Relaxed structures from a DFT study of these cases:
- tetrakis(dimethylamido)molybdenum adsorbed on a full inhibitor layer of acetic acid (bound by AcOH + OH* → C2H3O2* + H2O; 3.4 per nm²) on amorphous SiO2 with 4.1 OH per nm²
- the reaction [C2H3O2]* + Mo(NMe2)4 → NMe2* + [C2H3O2]Mo(NMe2)3 (Mo(NMe2)4 = tetrakis(dimethylamido)molybdenum) at a full inhibitor layer of acetic acid (bound by AcOH + OH* → C2H3O2* + H2O; 3.4 per nm²) on amorphous SiO2 with 4.1 OH per nm²
- the reaction O-H* + Mo(NMe2)4 → O-Mo(NMe2)3* + HNMe2 (Mo(NMe2)4 = tetrakis(dimethylamido)molybdenum) at a full inhibitor layer of acetic acid (bound by AcOH + OH* → C2H3O2* + H2O; 3.4 per nm²) on amorphous SiO2 with 4.1 OH per nm²
- tetrakis(dimethylamido)molybdenum adsorbed on a full inhibitor layer of acetic acid (bound by AcOH + OH* → C2H3O2* + H2O; 3.4 per nm²), less one molecule per cell, on amorphous SiO2 with 4.1 OH per nm²
- the reaction O-H* + Mo(NMe2)4 → O-Mo(NMe2)3* + HNMe2 (Mo(NMe2)4 = tetrakis(dimethylamido)molybdenum) at a full inhibitor layer of acetic acid (bound by AcOH + OH* → C2H3O2* + H2O; 3.4 per nm²), less one molecule per cell, on amorphous SiO2 with 4.1 OH per nm²
- the reaction [C2H3O2]* + Mo(NMe2)4 → NMe2* + [C2H3O2]Mo(NMe2)3 (Mo(NMe2)4 = tetrakis(dimethylamido)molybdenum) at a full inhibitor layer of acetic acid (bound by AcOH + OH* → C2H3O2* + H2O; 3.4 per nm²), less one molecule per cell, on amorphous SiO2 with 4.1 OH per nm²

They can include metastable forms and reference structures, such as a clean host or a free molecule. Learned potentials proposed many of the starting structures, and made any amorphous part.

A slab (C18H46MoN4O65Si29), relaxed in r2SCAN+rVV10 with the first 34 atoms held:
163
Lattice="12.0481 0 0 -0.1842 12.0409 0 0 0 30" pbc="T T F"
H 6.495 8.504 6
H 1.397 2.37 6.221
H 5.891 4.253 6.189
H 11.44 11.547 6.236
O 0.269 11.591 6.618
O 0.771 2.226 6.933
O 8.161 3.645 7.092
H 10.633 4.226 7.212
Si 6.606 3.958 7.436
Si 6.571 8.685 7.449
Si 0.771 0.764 7.654
O 7.192 10.182 7.744
H 2.94 4.14 7.884
Si 9.444 3.98 8.027
O 5.941 2.668 8.148
O 7.549 7.546 8.092
O 5.076 8.57 8.086
O 2.237 0.405 8.21
O 6.488 5.182 8.481
O 9.145 0.083 8.704
O 11.695 0.874 8.784
O 9.067 5.368 8.81
O 3.884 10.753 8.875
O 9.703 2.679 8.951
Si 7.654 6.183 8.968
Si 7.948 10.878 9.001
Si 3.326 0.06 9.346
Si 10.2 1.178 9.301
Si 4.285 9.267 9.312
O 8.806 9.659 9.647
O 2.968 8.441 9.835
O 6.863 11.426 10.101
O 5.329 9.28 10.562
O 2.308 11.819 10.685
Si 3 4.295 9.329
O 2.994 5.889 9.481
O 4.474 1.163 9.66
Si 5.353 2.52 9.658
O 4.371 3.747 9.989
O 1.789 3.567 10.127
O 7.306 6.46 10.518
Si 2.843 7.026 10.588
O 6.539 2.65 10.77
O 10.337 1.102 10.907
Si 9.197 9.472 11.215
O 1.412 6.797 11.315
O 10.687 9.991 11.469
O 11.745 3.276 11.581
O 4.134 7.042 11.588
Si 1.318 3.31 11.66
O 9.005 7.962 11.743
Si 7.107 11.485 11.712
O 9.052 3.174 11.768
Si 10.466 2.364 11.929
Si 4.973 8.407 11.924
Si 7.603 2.465 11.97
Si 7.665 7.076 11.96
Si 1.998 0.294 12.131
O 7.908 0.883 12.067
O 8.191 10.374 12.092
O 1.977 1.924 12.213
O 0.303 11.829 12.285
O 6.411 7.96 12.522
O 1.762 4.575 12.596
Si 1.224 6.102 12.785
Si 11.436 10.609 12.758
O 5.879 11.274 12.752
O 4.013 9.249 12.912
O 7.958 5.909 13.029
O 2.755 11.599 13.221
O 0.277 9.378 13.301
O 10.742 1.806 13.42
O 11.75 6.081 13.374
O 7.069 2.856 13.459
O 1.962 7.221 13.722
O 10.359 11.22 13.835
Si 3.347 10.293 13.967
H 5.341 5.047 14.128
Si 1.153 8.499 14.339
Si 10.244 0.665 14.43
Si 5.884 11.38 14.391
Si 8.569 5.668 14.501
H 5.235 6.767 14.452
O 9.273 4.221 14.562
O 6.143 0.876 14.833
O 8.708 1.02 14.78
Si 7.361 1.923 14.765
O 9.691 6.807 14.843
C 5.151 5.783 14.918
Si 11.277 6.533 14.872
O 2.274 9.509 14.903
O 7.141 10.453 14.93
O 4.517 10.774 14.962
O 0.979 0.224 15.236
H 4.146 5.645 15.314
O 1.574 4.931 15.399
O 0.049 7.859 15.356
H 9.468 3.892 15.472
O 7.456 5.867 15.675
H 9.421 9.575 15.769
O 10.955 0.72 15.928
O 11.515 5.362 16.023
C 6.159 5.63 15.999
C 0.187 0.333 16.139
O 7.278 2.814 16.128
C 0.655 4.728 16.158
C 7.543 10.466 16.232
H 4.441 3.571 16.334
H 4.682 8.135 16.278
H 8.205 8.455 16.328
C 8.61 9.456 16.489
H 2.308 7.158 16.551
H 3.206 2.412 16.819
H 0.708 2.768 16.88
O 9.276 3.228 17.047
O 7.065 11.217 17.044
C 4.148 2.892 17.129
H 4.895 2.088 17.199
C 8.122 2.882 17.187
O 5.93 5.346 17.164
C 0.703 3.776 17.3
C 4.746 8.082 17.377
H 8.972 9.549 17.509
C 0.471 0.047 17.577
C 2.503 7.273 17.624
H 5.786 7.912 17.661
H 4.453 9.074 17.75
H 1.359 12.026 17.738
H 1.659 3.91 17.815
H 11.876 11.128 17.828
N 3.897 7.054 17.929
H 2.18 8.284 17.916
H 11.898 3.883 17.964
H 0.014 0.8 18.219
H 1.874 6.55 18.151
H 7.09 1.496 18.385
N 3.974 3.597 18.39
H 7.504 6.442 18.409
C 7.475 2.515 18.469
H 6.619 3.178 18.639
Mo 4.535 5.456 18.879
H 2.575 2.208 19.209
H 8.188 2.591 19.285
H 4.273 1.78 19.421
C 3.577 2.633 19.403
H 8.272 5.167 19.366
C 7.55 5.998 19.399
N 6.239 5.566 19.844
H 1.814 4.343 19.975
H 7.952 6.741 20.101
H 3.569 3.08 20.397
N 3.33 5.742 20.395
H 1.229 5.922 20.52
C 2.022 5.169 20.65
H 2.797 7.72 20.935
H 4.519 7.323 21.093
H 7.004 4.115 21.193
C 6.341 4.993 21.182
C 3.51 6.929 21.215
H 5.362 4.691 21.549
H 1.938 4.8 21.684
H 6.765 5.725 21.884
H 3.348 6.706 22.279

A slab (C18H46MoN4O65Si29), relaxed in r2SCAN+rVV10 with the first 34 atoms held:
163
Lattice="12.0481 0 0 -0.1842 12.0409 0 0 0 30" pbc="T T F"
H 6.495 8.504 6
H 1.397 2.37 6.221
H 5.891 4.253 6.189
H 11.44 11.547 6.236
O 0.269 11.591 6.618
O 0.771 2.226 6.933
O 8.161 3.645 7.092
H 10.633 4.226 7.212
Si 6.606 3.958 7.436
Si 6.571 8.685 7.449
Si 0.771 0.764 7.654
O 7.192 10.182 7.744
H 2.94 4.14 7.884
Si 9.444 3.98 8.027
O 5.941 2.668 8.148
O 7.549 7.546 8.092
O 5.076 8.57 8.086
O 2.237 0.405 8.21
O 6.488 5.182 8.481
O 9.145 0.083 8.704
O 11.695 0.874 8.784
O 9.067 5.368 8.81
O 3.884 10.753 8.875
O 9.703 2.679 8.951
Si 7.654 6.183 8.968
Si 7.948 10.878 9.001
Si 3.326 0.06 9.346
Si 10.2 1.178 9.301
Si 4.285 9.267 9.312
O 8.806 9.659 9.647
O 2.968 8.441 9.835
O 6.863 11.426 10.101
O 5.329 9.28 10.562
O 2.308 11.819 10.685
Si 3.006 4.295 9.33
O 3.012 5.891 9.455
O 4.471 1.163 9.656
Si 5.356 2.516 9.659
O 4.374 3.745 9.99
O 1.796 3.598 10.159
O 7.294 6.469 10.509
Si 2.855 7.02 10.568
O 6.532 2.631 10.778
O 10.325 1.097 10.91
Si 9.202 9.478 11.216
O 1.41 6.785 11.272
O 10.684 10.002 11.508
O 11.732 3.265 11.57
O 4.141 7.026 11.571
Si 1.304 3.306 11.679
O 9.01 7.964 11.73
Si 7.1 11.478 11.71
O 9.027 3.17 11.763
Si 10.441 2.367 11.923
Si 7.672 7.077 11.947
Si 4.977 8.395 11.92
Si 7.581 2.458 11.997
Si 1.997 0.28 12.139
O 7.885 0.873 12.108
O 8.19 10.373 12.087
O 1.97 1.919 12.221
O 0.3 11.824 12.306
O 6.412 7.943 12.525
O 1.703 4.576 12.646
Si 1.17 6.12 12.736
O 5.854 11.215 12.71
Si 11.398 10.642 12.811
O 3.985 9.213 12.895
O 7.999 5.889 12.979
O 2.75 11.572 13.227
O 11.698 6.121 13.323
O 10.693 1.868 13.438
O 0.198 9.402 13.412
O 7.043 2.882 13.469
H 5.673 5.255 13.635
O 1.912 7.196 13.715
O 10.303 11.306 13.843
Si 3.347 10.258 13.966
H 4.39 6.318 14.267
Si 5.895 11.334 14.348
Si 1.124 8.482 14.375
Si 10.182 0.743 14.469
C 5.107 5.532 14.518
Si 8.499 5.69 14.5
O 6.126 0.838 14.734
O 9.079 4.189 14.703
Si 7.264 1.976 14.822
O 8.673 1.155 14.877
H 4.513 4.677 14.855
Si 11.262 6.505 14.859
O 9.674 6.763 14.857
O 2.277 9.471 14.905
O 7.2 10.466 14.86
O 4.539 10.718 14.943
H 9.987 4.115 15.023
O 0.946 0.263 15.209
O 0.062 7.782 15.395
O 7.296 6.03 15.528
O 11.573 5.112 15.712
C 5.953 5.988 15.662
H 9.588 9.926 15.705
O 10.945 0.805 15.939
C 0.183 0.413 16.131
O 6.979 2.864 16.151
H 8.549 8.616 16.209
C 7.595 10.497 16.17
H 4.361 1.682 16.372
C 8.799 9.659 16.408
H 2.479 5.782 16.516
O 5.474 6.298 16.734
O 6.996 11.143 16.991
C 5.968 2.901 17.101
C 11.392 5.092 17.085
C 5.047 1.739 17.224
H 10.635 3.122 17.228
H 5.596 0.797 17.254
H 0.347 3.238 17.275
H 3.156 7.212 17.306
H 9.13 9.759 17.437
C 2.661 6.262 17.502
H 8.649 6.964 17.538
C 0.502 0.169 17.567
H 2.616 3.614 17.632
C 11.473 3.706 17.619
H 1.579 0.122 17.705
O 11.173 6.101 17.689
O 5.903 3.888 17.817
H 4.665 8.441 17.759
H 8.671 4.502 17.861
H 1.673 6.481 17.932
H -0.119 11.249 17.852
H 4.468 1.869 18.134
H 0.052 0.926 18.206
N 3.442 5.428 18.376
H 7.473 7.93 18.447
C 8.157 7.084 18.515
C 2.76 4.181 18.579
H 11.428 3.724 18.703
C 4.872 8.69 18.799
H 5.631 9.486 18.809
C 8.368 4.775 18.891
Mo 5.425 5.695 18.868
N 7.453 5.887 18.905
H 1.754 4.339 19.001
H 8.96 7.33 19.227
H 3.956 9.111 19.241
H 3.314 3.54 19.265
H 7.928 3.889 19.346
H 9.289 5.024 19.439
N 5.322 7.524 19.532
H 6.234 3.012 20.094
N 5.094 4.719 20.526
H 6.765 8.571 20.667
C 5.891 7.918 20.808
C 5.622 3.425 20.894
H 4.813 2.709 21.113
H 3.747 6.155 21.238
H 6.209 7.04 21.367
H 5.161 8.481 21.407
C 4.123 5.17 21.505
H 3.267 4.48 21.558
H 6.241 3.489 21.8
H 4.565 5.213 22.511

A slab (C18H46MoN4O65Si29), relaxed in r2SCAN+rVV10 with the first 34 atoms held:
163
Lattice="12.0481 0 0 -0.1842 12.0409 0 0 0 30" pbc="T T F"
H 6.495 8.504 6
H 1.397 2.37 6.221
H 5.891 4.253 6.189
H 11.44 11.547 6.236
O 0.269 11.591 6.618
O 0.771 2.226 6.933
O 8.161 3.645 7.092
H 10.633 4.226 7.212
Si 6.606 3.958 7.436
Si 6.571 8.685 7.449
Si 0.771 0.764 7.654
O 7.192 10.182 7.744
H 2.94 4.14 7.884
Si 9.444 3.98 8.027
O 5.941 2.668 8.148
O 7.549 7.546 8.092
O 5.076 8.57 8.086
O 2.237 0.405 8.21
O 6.488 5.182 8.481
O 9.145 0.083 8.704
O 11.695 0.874 8.784
O 9.067 5.368 8.81
O 3.884 10.753 8.875
O 9.703 2.679 8.951
Si 7.654 6.183 8.968
Si 7.948 10.878 9.001
Si 3.326 0.06 9.346
Si 10.2 1.178 9.301
Si 4.285 9.267 9.312
O 8.806 9.659 9.647
O 2.968 8.441 9.835
O 6.863 11.426 10.101
O 5.329 9.28 10.562
O 2.308 11.819 10.685
Si 3 4.296 9.33
O 2.987 5.89 9.482
O 4.473 1.164 9.66
Si 5.353 2.521 9.657
O 4.373 3.75 9.988
O 1.793 3.569 10.134
O 7.305 6.461 10.517
Si 2.84 7.027 10.59
O 6.539 2.648 10.768
O 10.336 1.1 10.908
Si 9.203 9.476 11.214
O 1.41 6.796 11.323
O 10.691 9.992 11.483
O 11.743 3.276 11.574
O 4.136 7.039 11.585
Si 1.316 3.308 11.665
O 9.01 7.964 11.735
Si 7.108 11.482 11.711
O 9.05 3.174 11.766
Si 10.464 2.365 11.926
Si 4.975 8.404 11.923
Si 7.603 2.462 11.969
Si 7.671 7.079 11.955
Si 1.997 0.288 12.133
O 7.905 0.88 12.073
O 8.196 10.375 12.092
O 1.971 1.92 12.215
O 0.305 11.818 12.296
O 6.413 7.956 12.521
O 1.75 4.572 12.609
O 5.879 11.257 12.744
Si 1.214 6.101 12.792
Si 11.43 10.608 12.78
O 4.01 9.239 12.91
O 7.984 5.915 13.019
O 2.756 11.591 13.219
O 0.252 9.37 13.342
O 10.74 1.816 13.419
O 11.744 6.076 13.398
O 7.066 2.859 13.455
O 1.956 7.212 13.733
H 5.623 4.952 13.839
O 10.353 11.236 13.85
Si 3.348 10.285 13.965
H 5.046 6.547 14.292
Si 10.242 0.685 14.441
Si 1.151 8.488 14.362
Si 5.888 11.373 14.382
Si 8.539 5.704 14.519
O 9.202 4.239 14.61
C 5.178 5.525 14.653
O 6.138 0.872 14.807
O 8.709 1.048 14.795
Si 7.348 1.927 14.764
H 4.209 5.114 14.928
Si 11.27 6.526 14.898
O 9.685 6.816 14.871
O 2.278 9.502 14.906
O 7.147 10.458 14.933
O 4.52 10.77 14.954
O 0.986 0.249 15.233
O 0.066 7.834 15.391
H 9.408 3.907 15.514
O 1.553 4.888 15.472
O 7.366 5.952 15.631
C 6.072 5.548 15.849
H 9.381 9.5 15.751
O 10.966 0.757 15.931
O 11.482 5.342 16.039
C 0.199 0.366 16.138
O 7.191 2.805 16.134
C 0.609 4.686 16.195
C 7.561 10.501 16.233
H 5.21 8.245 16.549
H 8.148 8.481 16.462
C 8.604 9.474 16.515
H 3.141 6.835 16.619
O 5.728 5.294 16.969
O 7.106 11.286 17.024
O 9.186 3.214 17.069
C 8.008 2.958 17.2
H 1.468 3.115 17.334
H 11.711 3.126 17.28
C 0.571 3.727 17.336
H 4.3 9.568 17.287
H 2.251 8.16 17.396
C 4.885 8.667 17.516
H 9.017 9.63 17.507
C 0.483 0.074 17.575
C 2.911 7.3 17.589
H 1.556 0.005 17.735
H -0.161 11.154 17.821
H 5.776 8.966 18.072
H 0.029 0.822 18.223
H 2.363 6.568 18.188
H 0.516 4.295 18.268
N 4.127 7.693 18.276
H 6.834 1.825 18.533
C 7.292 2.816 18.492
H 6.488 3.554 18.516
H 6.946 6.607 18.572
H 4.114 4.702 18.717
H 7.975 2.963 19.323
H 8.205 7.576 19.375
C 7.405 6.836 19.535
H 2.855 3.895 19.68
C 3.831 4.404 19.727
H 7.888 5.92 19.911
H 4.557 3.659 20.09
Mo 4.499 7.301 20.131
N 6.412 7.347 20.464
N 3.763 5.564 20.599
H 3.703 10.75 20.829
H 1.665 9.383 20.931
H 5.272 9.978 21.144
N 3.644 8.66 21.225
H 1.805 7.66 21.346
C 4.217 9.98 21.425
C 2.224 8.65 21.534
H 7.771 8.355 21.727
C 6.983 7.588 21.777
H 2.432 4.719 22.006
C 3.429 5.183 21.961
H 7.441 6.682 22.201
H 4.143 4.454 22.373
H 6.212 7.939 22.466
H 4.145 10.284 22.48
H 3.423 6.062 22.607
H 2.05 8.901 22.59

A slab (C10H22O65Si29), relaxed in r2SCAN+rVV10 with the first 34 atoms held:
126
Lattice="12.0481 0 0 -0.1842 12.0409 0 0 0 27.5" pbc="T T F"
H 6.495 8.504 6
H 1.397 2.37 6.221
H 5.891 4.253 6.189
H 11.44 11.547 6.235
O 0.269 11.591 6.618
O 0.771 2.226 6.933
O 8.161 3.645 7.092
H 10.633 4.226 7.212
Si 6.606 3.958 7.436
Si 6.571 8.685 7.449
Si 0.771 0.764 7.654
O 7.192 10.182 7.743
H 2.94 4.14 7.884
Si 9.444 3.98 8.027
O 5.941 2.668 8.148
O 7.549 7.546 8.092
O 5.076 8.57 8.086
O 2.237 0.405 8.21
O 6.488 5.182 8.481
O 9.145 0.083 8.704
O 11.695 0.874 8.784
O 9.067 5.368 8.81
O 3.884 10.753 8.875
O 9.703 2.679 8.951
Si 7.654 6.183 8.968
Si 7.948 10.878 9
Si 3.326 0.06 9.347
Si 10.2 1.178 9.301
Si 4.285 9.267 9.312
O 8.806 9.659 9.647
O 2.968 8.441 9.835
O 6.863 11.426 10.101
O 5.329 9.28 10.562
O 2.308 11.819 10.685
Si 3.003 4.296 9.329
O 2.999 5.891 9.472
O 4.473 1.163 9.659
Si 5.352 2.52 9.656
O 4.374 3.748 9.989
O 1.795 3.573 10.132
O 7.307 6.457 10.52
Si 2.843 7.024 10.583
O 6.543 2.646 10.761
O 10.338 1.105 10.908
Si 9.199 9.474 11.215
O 1.41 6.785 11.305
O 10.686 9.993 11.486
O 11.745 3.282 11.572
O 4.134 7.038 11.584
Si 1.319 3.309 11.663
O 9.005 7.964 11.738
Si 7.108 11.485 11.711
O 9.049 3.179 11.763
Si 10.464 2.373 11.923
Si 4.971 8.404 11.922
Si 7.602 2.465 11.964
Si 7.665 7.078 11.96
Si 1.999 0.288 12.135
O 7.907 0.883 12.07
O 8.192 10.375 12.092
O 1.971 1.919 12.213
O 0.308 11.816 12.299
O 6.408 7.957 12.522
O 1.759 4.571 12.608
O 5.879 11.263 12.746
Si 1.22 6.102 12.779
Si 11.422 10.614 12.783
O 4.006 9.244 12.904
O 7.968 5.925 13.039
O 2.759 11.594 13.224
O 10.737 1.831 13.419
O 7.052 2.863 13.443
O 11.753 6.071 13.387
O 0.233 9.376 13.359
O 1.958 7.225 13.708
O 10.343 11.253 13.844
Si 3.352 10.285 13.967
H 5.603 4.842 14.07
Si 10.23 0.701 14.437
H 5.089 6.494 14.355
Si 1.152 8.488 14.356
Si 5.888 11.377 14.384
Si 8.542 5.719 14.533
O 9.184 4.245 14.621
O 6.126 0.878 14.806
O 8.698 1.07 14.789
Si 7.332 1.94 14.758
C 5.196 5.514 14.827
Si 11.284 6.517 14.888
O 9.704 6.822 14.856
O 2.277 9.502 14.903
O 7.159 10.48 14.934
O 4.529 10.756 14.958
O 0.979 0.3 15.229
H 4.223 5.166 15.164
O 0.086 7.816 15.393
H 9.391 3.912 15.523
O 1.577 4.927 15.481
O 7.414 6.001 15.679
H 9.442 9.591 15.707
O 10.949 0.765 15.928
O 11.486 5.318 16.017
C 6.128 5.635 15.988
C 0.187 0.388 16.133
O 7.164 2.831 16.12
C 0.625 4.688 16.183
C 7.611 10.547 16.221
H 8.245 8.536 16.423
C 8.676 9.538 16.482
O 7.171 11.339 17.015
O 9.153 3.201 17.084
O 5.831 5.486 17.139
C 7.972 2.953 17.199
H 1.493 3.101 17.288
H 11.733 3.112 17.253
C 0.594 3.711 17.308
H 9.102 9.695 17.469
C 0.467 0.072 17.565
H 1.538 0.022 17.734
H -0.16 11.138 17.786
H -0.009 0.797 18.224
H 0.552 4.266 18.249
H 6.816 1.776 18.501
C 7.241 2.782 18.479
H 6.415 3.495 18.502
H 7.91 2.937 19.32

A slab (C18H46MoN4O65Si29), relaxed in r2SCAN+rVV10 with the first 34 atoms held:
163
Lattice="12.0481 0 0 -0.1842 12.0409 0 0 0 30" pbc="T T F"
H 6.495 8.504 6
H 1.397 2.37 6.221
H 5.891 4.253 6.189
H 11.44 11.547 6.236
O 0.269 11.591 6.618
O 0.771 2.226 6.933
O 8.161 3.645 7.092
H 10.633 4.226 7.212
Si 6.606 3.958 7.436
Si 6.571 8.685 7.449
Si 0.771 0.764 7.654
O 7.192 10.182 7.744
H 2.94 4.14 7.884
Si 9.444 3.98 8.027
O 5.941 2.668 8.148
O 7.549 7.546 8.092
O 5.076 8.57 8.086
O 2.237 0.405 8.21
O 6.488 5.182 8.481
O 9.145 0.083 8.704
O 11.695 0.874 8.784
O 9.067 5.368 8.81
O 3.884 10.753 8.875
O 9.703 2.679 8.951
Si 7.654 6.183 8.968
Si 7.948 10.878 9.001
Si 3.326 0.06 9.346
Si 10.2 1.178 9.301
Si 4.285 9.267 9.312
O 8.806 9.659 9.647
O 2.968 8.441 9.835
O 6.863 11.426 10.101
O 5.329 9.28 10.562
O 2.308 11.819 10.685
Si 3.016 4.311 9.324
O 3.046 5.905 9.442
O 4.471 1.164 9.658
Si 5.35 2.519 9.653
O 4.372 3.745 9.99
O 1.8 3.637 10.158
O 7.363 6.391 10.561
Si 2.86 7.022 10.562
O 6.53 2.654 10.765
O 10.305 1.079 10.909
O 1.397 6.794 11.221
Si 9.186 9.452 11.221
O 11.721 3.261 11.505
O 10.678 9.971 11.482
O 4.119 7.035 11.591
O 9.046 3.188 11.697
Si 1.283 3.331 11.662
Si 7.103 11.476 11.703
O 8.982 7.953 11.765
Si 10.443 2.371 11.883
Si 4.959 8.409 11.925
Si 7.602 2.49 11.954
Si 7.665 7.028 12.03
Si 1.964 0.3 12.118
O 7.843 0.895 12.11
O 8.216 10.4 12.089
O 1.95 1.944 12.212
O 0.255 11.864 12.241
O 6.391 7.948 12.495
O 1.602 4.608 12.651
Si 1.096 6.171 12.684
O 5.845 11.16 12.667
Si 11.407 10.64 12.755
O 3.963 9.244 12.885
O 7.919 5.983 13.249
O 11.603 6.289 13.191
O 2.677 11.573 13.212
O 0.262 9.435 13.333
O 10.685 1.896 13.409
O 7.176 2.967 13.451
O 1.877 7.187 13.698
O 10.339 11.299 13.822
H 5.532 5.692 14.035
Si 3.309 10.276 13.957
Si 1.123 8.502 14.343
Si 5.826 11.367 14.289
Si 10.209 0.737 14.415
O 6.069 0.907 14.516
Si 7.288 1.919 14.687
O 8.689 1.109 14.826
Si 11.18 6.617 14.75
O 9.65 7.022 14.839
H 4.086 6.2 14.949
Si 8.183 6.278 14.881
O 2.259 9.483 14.91
O 7.153 10.608 14.903
O 4.453 10.865 14.912
C 5.167 6.083 14.986
O 0.99 0.352 15.16
H 2.112 3.929 15.222
O 7.126 7.52 15.232
H 0.599 3.034 15.294
C 5.787 7.412 15.32
O 0.03 7.847 15.346
O 11.563 5.232 15.549
H 4.279 2.291 15.728
O 5.132 8.369 15.655
H 5.445 5.37 15.765
O 10.975 0.833 15.891
C 1.272 3.663 15.871
O 8.128 5.202 16.02
H 9.02 9.349 15.961
C 0.216 0.448 16.077
O 7.06 2.655 16.104
C 7.453 10.79 16.212
C 0.611 4.932 16.311
H 9.524 10.967 16.467
C 8.763 10.195 16.592
C 4.72 2.246 16.728
H 1.674 3.137 16.735
C 5.98 3.026 16.814
H 4.916 1.187 16.928
O 6.738 11.429 16.947
H 8.766 3.302 17.01
O 0.971 5.619 17.226
H 9.196 7.554 17.215
C 0.529 0.159 17.507
H 4.02 2.646 17.457
H 10.991 2.819 17.518
O 6.143 3.956 17.612
H 8.744 9.927 17.644
H 1.409 12.015 17.623
H 10.674 4.559 17.727
H 10.795 6.979 17.74
H 4.248 7.155 17.766
H 6.028 8.77 17.75
H 11.833 11.314 17.817
N 8.996 3.347 18
H 0.2 0.982 18.144
C 10.44 3.568 18.098
C 9.798 7.295 18.079
H 9.272 1.252 18.243
Mo 7.554 5.271 18.319
H 4.557 5.48 18.268
N 6.257 6.736 18.253
H 7.61 1.808 18.432
C 4.827 6.518 18.445
H 7.619 8.32 18.4
C 6.553 8.139 18.475
C 8.647 2.068 18.626
H 9.951 8.196 18.693
N 9.152 6.254 18.854
H 10.752 3.498 19.139
H 4.533 6.781 19.471
H 6.224 8.444 19.479
H 8.791 2.15 19.704
H 6.228 2.892 19.75
H 11.036 5.757 19.699
C 10 5.947 20.003
N 7.084 4.77 20.162
H 9.619 5.085 20.547
C 6.297 3.617 20.554
H 10.024 6.809 20.683
H 5.275 3.91 20.841
H 7.653 6.623 20.978
C 7.128 5.715 21.266
H 6.741 3.119 21.428
H 6.111 5.993 21.576
H 7.625 5.286 22.148

A slab (C16H39MoN3O65Si29), relaxed in r2SCAN+rVV10 with the first 34 atoms held:
153
Lattice="12.0481 0 0 -0.1842 12.0409 0 0 0 30" pbc="T T F"
H 6.495 8.504 6
H 1.397 2.37 6.221
H 5.891 4.253 6.189
H 11.44 11.547 6.235
O 0.269 11.591 6.618
O 0.771 2.226 6.933
O 8.161 3.645 7.092
H 10.633 4.226 7.212
Si 6.606 3.958 7.436
Si 6.571 8.685 7.449
Si 0.771 0.764 7.654
O 7.192 10.182 7.744
H 2.94 4.14 7.884
Si 9.444 3.98 8.027
O 5.941 2.668 8.148
O 7.549 7.546 8.092
O 5.076 8.57 8.086
O 2.237 0.405 8.21
O 6.488 5.182 8.481
O 9.145 0.083 8.704
O 11.695 0.874 8.784
O 9.067 5.368 8.81
O 3.884 10.753 8.875
O 9.703 2.679 8.951
Si 7.654 6.183 8.968
Si 7.948 10.878 9.001
Si 3.326 0.06 9.346
Si 10.2 1.178 9.301
Si 4.285 9.267 9.312
O 8.806 9.659 9.647
O 2.968 8.441 9.835
O 6.863 11.426 10.101
O 5.329 9.28 10.562
O 2.308 11.819 10.685
Si 3.014 4.301 9.324
O 3.047 5.898 9.43
O 4.474 1.162 9.658
Si 5.356 2.517 9.658
O 4.372 3.742 9.991
O 1.799 3.623 10.158
O 7.345 6.409 10.548
Si 2.862 7.014 10.549
O 6.531 2.657 10.777
O 10.315 1.085 10.909
O 1.4 6.764 11.211
Si 9.201 9.468 11.217
O 11.735 3.256 11.545
O 10.691 9.977 11.496
O 4.127 7.026 11.576
O 9.047 3.184 11.715
Si 1.302 3.31 11.671
O 8.993 7.962 11.745
Si 7.104 11.476 11.708
Si 10.446 2.365 11.906
Si 4.96 8.402 11.916
Si 7.601 2.489 11.974
Si 7.664 7.062 11.995
Si 1.976 0.283 12.13
O 7.842 0.893 12.112
O 8.221 10.401 12.087
O 1.966 1.923 12.212
O 0.278 11.827 12.28
O 6.395 7.961 12.499
O 1.677 4.584 12.648
Si 1.145 6.133 12.68
O 5.861 11.146 12.688
Si 11.389 10.637 12.797
O 3.966 9.215 12.894
O 7.937 6.01 13.197
O 2.713 11.565 13.217
O 11.673 6.165 13.254
O 10.668 1.878 13.424
O 0.192 9.403 13.409
O 7.166 2.961 13.472
O 1.906 7.204 13.653
O 10.305 11.3 13.832
Si 3.322 10.262 13.959
H 5.588 5.879 14.345
Si 1.122 8.476 14.348
Si 5.848 11.362 14.313
Si 10.195 0.737 14.455
O 6.055 0.905 14.526
Si 7.274 1.925 14.726
Si 8.23 6.289 14.793
Si 11.263 6.487 14.811
H 4.202 6.916 14.768
O 8.668 1.112 14.852
O 9.735 6.902 14.878
O 2.271 9.454 14.901
O 4.494 10.776 14.922
O 7.167 10.615 14.956
C 5.133 6.479 15.132
O 0.967 0.36 15.17
O 7.311 7.581 15.278
H 2.366 5.255 15.435
O 0.112 7.734 15.388
H 4.278 2.629 15.459
O 11.546 5.124 15.672
C 6.013 7.585 15.652
O 8.024 5.097 15.803
O 10.952 0.809 15.918
H 4.892 5.828 15.976
C 0.216 0.522 16.1
O 7.012 2.673 16.141
H 8.981 9.402 16.137
C 0.559 4.487 16.227
C 7.393 10.834 16.284
C 1.824 5.275 16.385
O 5.604 8.457 16.374
C 4.606 2.511 16.496
O 0.449 3.337 16.554
H 1.638 6.316 16.64
H 4.702 1.437 16.668
C 5.917 3.176 16.727
C 8.654 10.218 16.775
H 9.418 11 16.786
O 6.656 11.528 16.939
H 2.444 4.802 17.141
H 3.863 2.939 17.163
C 0.572 0.404 17.542
O 6.065 4.128 17.482
H 1.633 0.197 17.647
H 10.434 7.861 17.575
H 8.684 7.653 17.678
H 10.338 3.035 17.761
Mo 8.109 5.006 17.841
H 8.507 9.89 17.802
H 0.307 1.33 18.05
H 9.425 1.554 18.012
H 11.85 11.641 17.993
N 9.782 5.939 18.194
H 5.611 6.61 18.183
C 9.63 7.381 18.152
H 11.883 6.059 18.317
C 9.669 2.529 18.457
H 7.149 1.606 18.739
N 8.453 3.292 18.671
H 11.185 4.509 18.83
C 11.031 5.584 18.826
C 5.932 6.553 19.221
H 9.634 7.814 19.165
N 7.204 5.88 19.327
H 10.203 2.333 19.401
C 7.468 2.462 19.352
H 6.596 3.052 19.629
H 5.987 7.578 19.612
H 5.154 6.021 19.79
H 11.058 5.942 19.867
H 7.909 2.047 20.269
H 8.664 5.357 20.737
C 7.679 5.82 20.696
H 7.742 6.823 21.14
H 6.997 5.228 21.326
